Relaxed structures from a DFT study of cyclo[CH(SiH2)CHCHCHCH] adsorbed on Si-terminated CoSi2(111)

They can include metastable forms and reference structures, such as a clean host or a free molecule. Learned potentials proposed many of the starting structures, and made any amorphous part.

A slab (C5Co36H7Si73), relaxed in rev-vdW-DF2 with the first 54 atoms held:
121
Lattice="11.3475 0 0 -5.6737 9.8272 0 0 0 27.5" pbc="T T F"
Si 0 2.184 6
Si 3.783 2.184 6
Si 7.565 2.184 6
Si -1.891 5.46 6
Si 1.891 5.46 6
Si 5.674 5.46 6
Si -3.782 8.735 6
Si 0 8.735 6
Si 3.783 8.735 6
Co 1.891 1.092 6.772
Co 5.674 1.092 6.772
Co 9.456 1.092 6.772
Co 0 4.368 6.772
Co 3.783 4.368 6.772
Co 7.565 4.368 6.772
Co -1.891 7.643 6.772
Co 1.891 7.643 6.772
Co 5.674 7.643 6.772
Si 0 0 7.544
Si 3.783 0 7.544
Si 7.565 0 7.544
Si -1.891 3.276 7.544
Si 1.891 3.276 7.544
Si 5.674 3.276 7.544
Si -3.783 6.552 7.544
Si 0 6.552 7.544
Si 3.783 6.552 7.544
Si 1.891 1.092 9.088
Si 5.674 1.092 9.088
Si 9.456 1.092 9.088
Si 0 4.368 9.088
Si 3.783 4.368 9.088
Si 7.565 4.368 9.088
Si -1.891 7.643 9.088
Si 1.891 7.643 9.088
Si 5.674 7.643 9.088
Co 0 0 9.861
Co 3.783 0 9.861
Co 7.565 0 9.861
Co -1.891 3.276 9.861
Co 1.891 3.276 9.861
Co 5.674 3.276 9.861
Co -3.783 6.552 9.861
Co 0 6.552 9.861
Co 3.783 6.552 9.861
Si 0 2.184 10.633
Si 3.783 2.184 10.633
Si 7.565 2.184 10.633
Si -1.891 5.46 10.633
Si 1.891 5.46 10.633
Si 5.674 5.46 10.633
Si -3.782 8.735 10.633
Si 0 8.735 10.633
Si 3.783 8.735 10.633
Si 1.916 3.238 12.194
Si 5.705 3.249 12.195
Si 9.47 3.244 12.193
Si -3.754 6.532 12.185
Si 0.037 6.543 12.188
Si 3.81 6.55 12.187
Si -5.648 9.811 12.189
Si -1.856 9.81 12.19
Si 1.918 9.822 12.184
Co 0.012 2.153 12.948
Co -1.86 5.443 12.919
Co 1.928 5.431 12.918
Co 5.693 5.452 12.923
Co -3.754 8.716 12.92
Co 3.809 8.741 12.948
Co 3.81 2.157 12.952
Co 7.584 2.159 12.992
Co 0.03 8.73 12.958
Si 1.907 1.07 13.714
Si 0.019 4.349 13.681
Si 3.813 4.349 13.703
Si 7.585 4.357 13.686
Si -1.87 7.633 13.696
Si 1.918 7.627 13.669
Si 5.693 7.637 13.704
Si 5.693 1.077 13.767
Si 9.467 1.082 13.778
Si 1.922 5.421 15.222
Si -1.869 5.486 15.217
Si 5.695 5.468 15.224
Si -3.78 8.708 15.21
Si 7.556 2.133 15.331
Si 0.008 2.166 15.262
Si 3.799 2.162 15.264
Si 0.032 8.738 15.279
Si 3.814 8.737 15.264
Co 1.924 7.595 15.941
Co 1.898 1.08 16.027
Co 3.809 4.343 16.016
Co 0.018 4.361 15.973
Co 7.594 4.37 15.968
Co -1.879 7.646 16.005
Co 5.69 7.634 16.018
Co 5.636 1.077 16.17
Co 9.476 1.088 16.182
Si 5.716 3.342 16.648
Si 0.015 6.534 16.639
Si 1.889 3.277 16.679
Si -1.868 3.361 16.681
Si -3.769 6.542 16.682
Si 3.799 6.529 16.673
Si 1.924 9.71 16.742
Si -5.621 9.784 16.691
Si -1.943 9.787 16.661
C 5.569 0.698 18.289
Si 9.422 1.552 18.383
H 9.412 3.2 18.432
C 6.964 0.083 18.551
H 4.763 0.053 18.695
C 5.601 2.021 18.959
H 4.713 2.65 19.062
H 1.253 8.942 19.068
C 7.775 1.153 19.325
H -0.754 1.418 19.315
C 6.812 2.289 19.509
H 7.076 3.219 20.015
H 8.121 0.776 20.307

A slab (C5Co36H7Si73), relaxed in rev-vdW-DF2 with the first 54 atoms held:
121
Lattice="11.3475 0 0 -5.6737 9.8272 0 0 0 27.5" pbc="T T F"
Si 0 2.184 6
Si 3.783 2.184 6
Si 7.565 2.184 6
Si -1.891 5.46 6
Si 1.891 5.46 6
Si 5.674 5.46 6
Si -3.782 8.735 6
Si 0 8.735 6
Si 3.783 8.735 6
Co 1.891 1.092 6.772
Co 5.674 1.092 6.772
Co 9.456 1.092 6.772
Co 0 4.368 6.772
Co 3.783 4.368 6.772
Co 7.565 4.368 6.772
Co -1.891 7.643 6.772
Co 1.891 7.643 6.772
Co 5.674 7.643 6.772
Si 0 0 7.544
Si 3.783 0 7.544
Si 7.565 0 7.544
Si -1.891 3.276 7.544
Si 1.891 3.276 7.544
Si 5.674 3.276 7.544
Si -3.783 6.552 7.544
Si 0 6.552 7.544
Si 3.783 6.552 7.544
Si 1.891 1.092 9.088
Si 5.674 1.092 9.088
Si 9.456 1.092 9.088
Si 0 4.368 9.088
Si 3.783 4.368 9.088
Si 7.565 4.368 9.088
Si -1.891 7.643 9.088
Si 1.891 7.643 9.088
Si 5.674 7.643 9.088
Co 0 0 9.861
Co 3.783 0 9.861
Co 7.565 0 9.861
Co -1.891 3.276 9.861
Co 1.891 3.276 9.861
Co 5.674 3.276 9.861
Co -3.783 6.552 9.861
Co 0 6.552 9.861
Co 3.783 6.552 9.861
Si 0 2.184 10.633
Si 3.783 2.184 10.633
Si 7.565 2.184 10.633
Si -1.891 5.46 10.633
Si 1.891 5.46 10.633
Si 5.674 5.46 10.633
Si -3.782 8.735 10.633
Si 0 8.735 10.633
Si 3.783 8.735 10.633
Si -1.854 3.249 12.192
Si 1.909 3.259 12.183
Si 5.674 3.262 12.198
Si 0.015 6.535 12.18
Si 3.805 6.537 12.185
Si -3.765 6.559 12.194
Si -5.651 9.812 12.184
Si -1.883 9.812 12.188
Si 1.918 9.816 12.186
Co 7.584 2.176 12.925
Co -1.875 5.439 12.922
Co 1.907 5.443 12.92
Co 5.693 5.458 12.946
Co 0.019 8.725 12.915
Co 3.81 8.718 12.932
Co 0.046 2.155 12.967
Co 3.77 2.158 12.968
Co -3.776 8.746 12.988
Si 5.687 1.081 13.697
Si 9.472 1.079 13.702
Si 0.013 4.358 13.699
Si 3.795 4.36 13.707
Si 7.578 4.359 13.709
Si -1.873 7.631 13.687
Si 1.907 7.631 13.687
Si 1.905 1.077 13.818
Si 5.683 7.636 13.754
Si 7.579 2.18 15.231
Si -1.874 5.445 15.226
Si 1.883 5.462 15.209
Si 0.045 8.704 15.205
Si 3.762 8.71 15.223
Si 0.03 2.179 15.266
Si 3.771 2.167 15.274
Si 5.681 5.475 15.259
Si -3.783 8.726 15.304
Co 5.687 1.08 15.995
Co 9.469 1.079 16.003
Co -0.007 4.353 16.011
Co 3.8 4.356 16.013
Co 7.566 4.367 16.02
Co -1.876 7.635 15.976
Co 1.902 7.628 16
Co 5.664 7.664 16.156
Co 1.917 1.05 16.349
Si -1.784 9.78 16.637
Si 11.287 0.032 16.654
Si 5.69 3.258 16.676
Si 9.44 3.268 16.692
Si 1.891 3.391 16.652
Si -3.74 6.524 16.666
Si 0.002 6.545 16.692
Si 3.74 6.509 16.673
Si 1.892 9.821 16.684
C 1.192 0.744 18.382
C 2.67 0.93 18.373
H 3.116 1.92 18.525
Si 5.462 7.851 18.454
H 0.597 1.622 18.662
H 4.095 8.235 18.959
C -2.429 9.637 19.146
C -4.752 9.294 19.205
H 5.872 6.665 19.285
H -1.364 9.53 19.353
C -3.408 8.815 19.595
H -5.366 9.566 20.084
H -3.246 7.903 20.171

A slab (C5Co36H7Si73), relaxed in rev-vdW-DF2 with the first 54 atoms held:
121
Lattice="11.3475 0 0 -5.6737 9.8272 0 0 0 27.5" pbc="T T F"
Si 0 2.184 6
Si 3.783 2.184 6
Si 7.565 2.184 6
Si -1.891 5.46 6
Si 1.891 5.46 6
Si 5.674 5.46 6
Si -3.782 8.735 6
Si 0 8.735 6
Si 3.783 8.735 6
Co 1.891 1.092 6.772
Co 5.674 1.092 6.772
Co 9.456 1.092 6.772
Co 0 4.368 6.772
Co 3.783 4.368 6.772
Co 7.565 4.368 6.772
Co -1.891 7.643 6.772
Co 1.891 7.643 6.772
Co 5.674 7.643 6.772
Si 0 0 7.544
Si 3.783 0 7.544
Si 7.565 0 7.544
Si -1.891 3.276 7.544
Si 1.891 3.276 7.544
Si 5.674 3.276 7.544
Si -3.783 6.552 7.544
Si 0 6.552 7.544
Si 3.783 6.552 7.544
Si 1.891 1.092 9.088
Si 5.674 1.092 9.088
Si 9.456 1.092 9.088
Si 0 4.368 9.088
Si 3.783 4.368 9.088
Si 7.565 4.368 9.088
Si -1.891 7.643 9.088
Si 1.891 7.643 9.088
Si 5.674 7.643 9.088
Co 0 0 9.861
Co 3.783 0 9.861
Co 7.565 0 9.861
Co -1.891 3.276 9.861
Co 1.891 3.276 9.861
Co 5.674 3.276 9.861
Co -3.783 6.552 9.861
Co 0 6.552 9.861
Co 3.783 6.552 9.861
Si 0 2.184 10.633
Si 3.783 2.184 10.633
Si 7.565 2.184 10.633
Si -1.891 5.46 10.633
Si 1.891 5.46 10.633
Si 5.674 5.46 10.633
Si -3.782 8.735 10.633
Si 0 8.735 10.633
Si 3.783 8.735 10.633
Si -1.872 3.254 12.182
Si 1.915 3.25 12.182
Si 5.706 3.276 12.195
Si 0.013 6.536 12.184
Si 3.808 6.538 12.194
Si 7.571 6.537 12.179
Si -1.899 9.794 12.178
Si 1.93 9.809 12.196
Si 5.689 9.795 12.179
Co 0.013 2.162 12.928
Co 3.811 2.163 12.931
Co 7.597 2.174 12.93
Co -1.882 5.436 12.925
Co 1.898 5.436 12.921
Co 0.017 8.725 12.932
Co 5.689 5.462 12.978
Co -3.801 8.698 13.018
Co 3.813 8.709 12.979
Si 1.901 1.08 13.648
Si -1.879 7.622 13.647
Si 5.704 1.086 13.674
Si 9.48 1.076 13.714
Si 0.002 4.348 13.685
Si 3.794 4.355 13.69
Si 7.58 4.364 13.715
Si 1.906 7.628 13.687
Si 5.671 7.623 13.831
Si 0.013 2.192 15.236
Si 3.833 2.174 15.238
Si 7.624 2.201 15.238
Si -1.863 5.438 15.233
Si 1.867 5.426 15.201
Si 0.031 8.754 15.241
Si 5.709 5.467 15.305
Si 3.821 8.736 15.306
Si -3.846 8.682 15.366
Co 1.923 1.113 15.897
Co -1.849 7.635 15.896
Co 5.743 1.117 15.966
Co 9.51 1.084 16.023
Co 3.797 4.333 15.992
Co 0.005 4.356 16.002
Co 7.598 4.394 16.026
Co 1.884 7.649 15.988
Co 5.571 7.568 16.291
Si 3.827 0.013 16.578
Si 1.896 3.27 16.624
Si 3.624 6.445 16.58
Si 0.005 6.545 16.622
Si 7.593 0.015 16.66
Si -1.883 3.269 16.694
Si 5.711 3.277 16.662
Si 0.096 0.086 16.788
Si -3.655 6.572 16.789
C 5.848 6.925 18.371
C 5.147 8.142 18.371
H 5.384 5.944 18.503
H 4.066 8.233 18.5
C -4.032 7.136 18.619
C -5.282 9.306 18.618
Si -2.313 9.567 18.842
C -3.951 8.627 19.056
H 0.024 0.214 19.348
H -3.582 6.448 19.349
H 3.227 1.061 19.539
H -1.239 8.779 19.532
H -4.021 8.588 20.166

A slab (C5Co36H7Si73), relaxed in rev-vdW-DF2 with the first 54 atoms held:
121
Lattice="11.3475 0 0 -5.6737 9.8272 0 0 0 27.5" pbc="T T F"
Si 0 2.184 6
Si 3.783 2.184 6
Si 7.565 2.184 6
Si -1.891 5.46 6
Si 1.891 5.46 6
Si 5.674 5.46 6
Si -3.782 8.735 6
Si 0 8.735 6
Si 3.783 8.735 6
Co 1.891 1.092 6.772
Co 5.674 1.092 6.772
Co 9.456 1.092 6.772
Co 0 4.368 6.772
Co 3.783 4.368 6.772
Co 7.565 4.368 6.772
Co -1.891 7.643 6.772
Co 1.891 7.643 6.772
Co 5.674 7.643 6.772
Si 0 0 7.544
Si 3.783 0 7.544
Si 7.565 0 7.544
Si -1.891 3.276 7.544
Si 1.891 3.276 7.544
Si 5.674 3.276 7.544
Si -3.783 6.552 7.544
Si 0 6.552 7.544
Si 3.783 6.552 7.544
Si 1.891 1.092 9.088
Si 5.674 1.092 9.088
Si 9.456 1.092 9.088
Si 0 4.368 9.088
Si 3.783 4.368 9.088
Si 7.565 4.368 9.088
Si -1.891 7.643 9.088
Si 1.891 7.643 9.088
Si 5.674 7.643 9.088
Co 0 0 9.861
Co 3.783 0 9.861
Co 7.565 0 9.861
Co -1.891 3.276 9.861
Co 1.891 3.276 9.861
Co 5.674 3.276 9.861
Co -3.783 6.552 9.861
Co 0 6.552 9.861
Co 3.783 6.552 9.861
Si 0 2.184 10.633
Si 3.783 2.184 10.633
Si 7.565 2.184 10.633
Si -1.891 5.46 10.633
Si 1.891 5.46 10.633
Si 5.674 5.46 10.633
Si -3.782 8.735 10.633
Si 0 8.735 10.633
Si 3.783 8.735 10.633
Si 1.91 3.269 12.184
Si 5.686 3.274 12.173
Si 9.421 3.296 12.196
Si -3.775 6.542 12.172
Si 3.79 6.547 12.178
Si 0.003 6.566 12.185
Si -5.658 9.814 12.184
Si -1.874 9.817 12.172
Si 1.88 9.817 12.185
Co -0.021 2.196 12.902
Co 1.896 5.454 12.924
Co 5.686 5.452 12.928
Co 3.79 8.734 12.924
Co 3.822 2.167 12.953
Co 7.532 2.166 12.983
Co -1.892 5.497 12.983
Co -3.748 8.709 12.953
Co -0.008 8.74 13.01
Si 1.878 1.1 13.612
Si 9.447 1.089 13.698
Si -0.002 4.377 13.698
Si 3.792 4.375 13.691
Si 7.566 4.367 13.722
Si 1.91 7.633 13.702
Si 5.672 7.632 13.691
Si 5.672 1.084 13.801
Si -1.885 7.65 13.801
Si -0.063 2.22 15.201
Si 3.799 2.244 15.227
Si 1.922 5.441 15.213
Si 5.686 5.453 15.223
Si -3.826 8.691 15.227
Si 3.814 8.718 15.213
Si 7.501 2.18 15.3
Si -1.92 5.517 15.301
Si 0.018 8.725 15.287
Co 1.83 1.127 15.86
Co 9.42 1.092 16.006
Co -0.018 4.399 16.006
Co 3.788 4.36 16.017
Co 7.566 4.367 16.036
Co 5.683 7.643 16.017
Co 1.918 7.628 16.057
Si 3.611 0.099 16.422
Co 5.621 1.015 16.393
Co -1.85 7.728 16.393
Si -0.016 0.037 16.631
Si 1.852 3.271 16.631
Si 0.038 6.509 16.64
Si 1.948 9.816 16.64
Si -1.882 3.271 16.689
Si 5.675 3.344 16.739
Si 3.838 6.52 16.652
Si 7.507 6.517 16.739
C 4.561 0.455 18.17
C -1.896 8.926 18.17
C 5.987 0.149 18.377
Si 2.01 7.575 18.366
C -0.917 7.844 18.377
H 4.083 1.294 18.687
H -2.861 8.92 18.687
C 0.394 8.508 18.82
H 6.545 0.853 19.003
H -1.249 7.009 19.004
H 1.899 6.246 19.068
H 3.107 8.334 19.069
H 0.358 8.529 19.929

A slab (C5Co36H7Si73), relaxed in rev-vdW-DF2 with the first 54 atoms held:
121
Lattice="11.3475 0 0 -5.6737 9.8272 0 0 0 27.5" pbc="T T F"
Si 0 2.184 6
Si 3.783 2.184 6
Si 7.565 2.184 6
Si -1.891 5.46 6
Si 1.891 5.46 6
Si 5.674 5.46 6
Si -3.782 8.735 6
Si 0 8.735 6
Si 3.783 8.735 6
Co 1.891 1.092 6.772
Co 5.674 1.092 6.772
Co 9.456 1.092 6.772
Co 0 4.368 6.772
Co 3.783 4.368 6.772
Co 7.565 4.368 6.772
Co -1.891 7.643 6.772
Co 1.891 7.643 6.772
Co 5.674 7.643 6.772
Si 0 0 7.544
Si 3.783 0 7.544
Si 7.565 0 7.544
Si -1.891 3.276 7.544
Si 1.891 3.276 7.544
Si 5.674 3.276 7.544
Si -3.783 6.552 7.544
Si 0 6.552 7.544
Si 3.783 6.552 7.544
Si 1.891 1.092 9.088
Si 5.674 1.092 9.088
Si 9.456 1.092 9.088
Si 0 4.368 9.088
Si 3.783 4.368 9.088
Si 7.565 4.368 9.088
Si -1.891 7.643 9.088
Si 1.891 7.643 9.088
Si 5.674 7.643 9.088
Co 0 0 9.861
Co 3.783 0 9.861
Co 7.565 0 9.861
Co -1.891 3.276 9.861
Co 1.891 3.276 9.861
Co 5.674 3.276 9.861
Co -3.783 6.552 9.861
Co 0 6.552 9.861
Co 3.783 6.552 9.861
Si 0 2.184 10.633
Si 3.783 2.184 10.633
Si 7.565 2.184 10.633
Si -1.891 5.46 10.633
Si 1.891 5.46 10.633
Si 5.674 5.46 10.633
Si -3.782 8.735 10.633
Si 0 8.735 10.633
Si 3.783 8.735 10.633
Si 7.584 -0.001 12.186
Si 1.921 3.24 12.195
Si 5.69 3.244 12.183
Si 9.448 3.228 12.188
Si -3.76 6.528 12.176
Si 0.052 6.552 12.187
Si 3.811 6.558 12.188
Si -5.662 9.815 12.186
Si -1.862 9.81 12.191
Co 0.001 2.158 12.942
Co -1.849 5.439 12.894
Co 1.945 5.437 12.919
Co 5.687 5.447 12.928
Co -3.772 8.71 12.906
Co 7.549 2.148 13.04
Co 3.809 2.15 12.975
Co 0.031 8.738 12.971
Co 3.799 8.751 12.955
Si 7.588 4.366 13.633
Si 1.898 1.07 13.695
Si 3.823 4.342 13.725
Si 0.034 4.356 13.652
Si -1.876 7.635 13.662
Si 1.919 7.63 13.694
Si 5.674 7.632 13.699
Si 5.669 1.066 13.829
Si 9.458 1.093 13.782
Si 0.001 2.18 15.249
Si 1.992 5.436 15.226
Si -1.829 5.487 15.175
Si 5.707 5.466 15.239
Si -3.818 8.695 15.177
Si 3.804 2.165 15.294
Si 0.037 8.732 15.299
Si 3.809 8.762 15.273
Si 7.486 2.114 15.377
Co 0.083 4.39 15.931
Co 7.635 4.386 15.88
Co 1.859 1.088 15.996
Co -1.886 7.613 15.955
Co 1.936 7.614 15.981
Co 5.675 7.642 16.018
Co 3.884 4.318 16.051
Co 9.454 1.135 16.183
Co 5.548 1.011 16.299
Si -1.809 3.413 16.575
Si -3.767 6.541 16.634
Si 0.022 6.541 16.633
Si -2.071 9.711 16.562
Si 1.919 3.288 16.663
Si 3.806 6.519 16.687
Si -5.648 9.802 16.695
Si 5.859 3.349 16.844
Si 1.954 9.711 16.813
Si 9.199 1.805 18.331
H -1.861 3.424 18.319
C 5.581 0.304 18.394
C 5.108 1.618 18.409
H 4.051 1.889 18.481
H -0.714 9.244 18.541
C 7.053 0.258 18.642
C 6.201 2.617 18.641
C 7.43 1.718 19.026
H 10.167 1.474 19.429
H 5.98 3.368 19.414
H 1.711 9.325 19.364
H 7.523 1.785 20.126
